Relaxed crystal structures

Ti6OsAs (Pm-3), relaxed in PBE:
{"group": "Pm-3", "cell": {"a": 5.03}, "sites": [["Os", "1a", 0, 0, 0], ["As", "1b", 0.5, 0.5, 0.5], ["Ti", "6f", 0.2427, 0, 0.5]]}

Zr6OsAs2 (P-62m), relaxed in r2SCAN:
{"group": "P-62m", "cell": {"a": 7.574, "c": 3.628}, "sites": [["Zr", "3f", 0.5859, 0, 0], ["Zr", "3g", 0.2559, 0, 0.5], ["Os", "1a", 0, 0, 0], ["As", "2d", "1/3", "2/3", 0.5]]}

CaLa3As3 (R3c), relaxed in r2SCAN:
{"group": "R3c", "cell": {"a": 12.961, "c": 8.007}, "sites": [["Ca", "6a", 0, 0, 0.134], ["La", "18b", 0.8777, 0.2583, 0.6411], ["As", "18b", 0.8314, 0.0419, 0.4385]]}

Sr7LaAs6 (R3), relaxed in PBE:
{"group": "R3", "cell": {"a": 13.436, "c": 8.167}, "sites": [["La", "3a", 0, 0, 0.134], ["Sr", "3a", 0, 0, 0.6361], ["Sr", "9b", 0.8799, 0.2541, 0.6235], ["Sr", "9b", 0.7428, 0.1218, 0.1228], ["As", "9b", 0.8369, 0.0407, 0.4106], ["As", "9b", 0.9592, 0.1625, 0.9241]]}

LaReOs3As12 (R-3), relaxed in r2SCAN:
{"group": "R-3", "cell": {"a": 12.194, "c": 7.44}, "sites": [["La", "3a", 0, 0, 0], ["Re", "3b", 0, 0, 0.5], ["Os", "9d", 0.5, 0, 0.5], ["As", "18f", 0.1673, 0.1842, 0.3297], ["As", "18f", 0.0658, 0.2811, 0.132]]}

La2CAs (I-42d), relaxed in r2SCAN:
{"group": "I-42d", "cell": {"a": 8.805, "c": 9.618}, "sites": [["La", "16e", 0.9323, 0.2045, 0.3041], ["As", "8d", 0.617, 0.25, 0.125], ["C", "8c", 0, 0, 0.0705]]}

La5OsAl3 (P63/mcm), relaxed in PBE:
{"group": "P6_3/mcm", "cell": {"a": 9.767, "c": 6.417}, "sites": [["La", "4d", "1/3", "2/3", 0], ["La", "6g", 0.2436, 0, 0.25], ["Al", "6g", 0.5892, 0, 0.25], ["Os", "2b", 0, 0, 0]]}

Mo6OsAs (Pm-3), relaxed in PBE:
{"group": "Pm-3", "cell": {"a": 4.978}, "sites": [["Os", "1a", 0, 0, 0], ["As", "1b", 0.5, 0.5, 0.5], ["Mo", "6f", 0.253, 0, 0.5]]}

La5CAs3 (P63/mcm), relaxed in r2SCAN:
{"group": "P6_3/mcm", "cell": {"a": 8.965, "c": 6.801}, "sites": [["La", "4d", "1/3", "2/3", 0], ["La", "6g", 0.2225, 0, 0.25], ["As", "6g", 0.5983, 0, 0.25], ["C", "2b", 0, 0, 0]]}

Ti5OsAs2 (I4/mcm), relaxed in PBE:
{"group": "I4/mcm", "cell": {"a": 10.078, "c": 5.099}, "sites": [["Ti", "4b", 0, 0.5, 0.25], ["Ti", "16k", 0.0793, 0.2189, 0], ["Os", "4a", 0, 0, 0.25], ["As", "8h", 0.1598, 0.6598, 0]]}

LaRhAs (P63/mmc), relaxed in r2SCAN:
{"group": "P6_3/mmc", "cell": {"a": 4.265, "c": 8.39}, "sites": [["La", "2a", 0, 0, 0], ["Rh", "2c", "1/3", "2/3", 0.25], ["As", "2d", "1/3", "2/3", 0.75]]}
